Relaxed point defects in SrGa2Se4O12 (P-1)

Each is one defect in a periodic cell, named by the atoms that it adds and removes. Nearby atoms may have rearranged, and its site needn't be the most stable one. Unless it was free, the lattice is the bulk crystal's, which may come from another functional.

One interstitial H atom (Ga4HO24Se8Sr2, net moment 1 μB), relaxed in r2SCAN with the lattice free:
39
Lattice="5.1768 -0.003 -0.0253 0.7362 6.9189 0.032 11.1855 8.1007 14.7384" pbc="T T T"
O 5.625 5.125 0.458
Se 2.624 1.507 1.234
O 2.26 7.117 1.24
O 4.832 7.623 1.597
Se 5.364 4.078 1.758
O 3.731 4.431 2.127
O 2.233 2.049 2.815
O 6.271 4.803 3.04
Ga 7.957 3.781 3.655
Sr 6.323 7.298 3.699
O 4.451 2.792 4.304
O 8.302 5.572 4.506
O 6.965 3.094 5.176
Se 5.368 3.524 5.572
O 4.876 6.943 5.827
Se 8.623 6.058 6.113
O 7.496 7.346 6.158
O 10.995 9.424 6.902
Ga 5.988 7.501 7.385
O 6.183 5.577 7.857
O 9.619 7.625 8.524
Se 8.514 8.927 8.56
O 12.267 8.058 8.922
Se 11.791 11.494 9.191
O 10.256 12.047 9.674
O 8.932 9.46 10.126
O 12.759 12.187 10.45
Sr 10.673 7.624 11.081
Ga 9.224 11.191 11.073
O 10.881 10.195 11.684
O 14.839 12.825 12.12
O 13.411 10.346 12.506
Se 11.86 10.978 12.877
O 12.223 7.457 13.164
H 14.399 8.992 13.269
O 14.927 8.188 13.42
Se 14.118 13.2 13.638
O 11.505 10.13 14.292
Ga 16.328 8.21 14.689
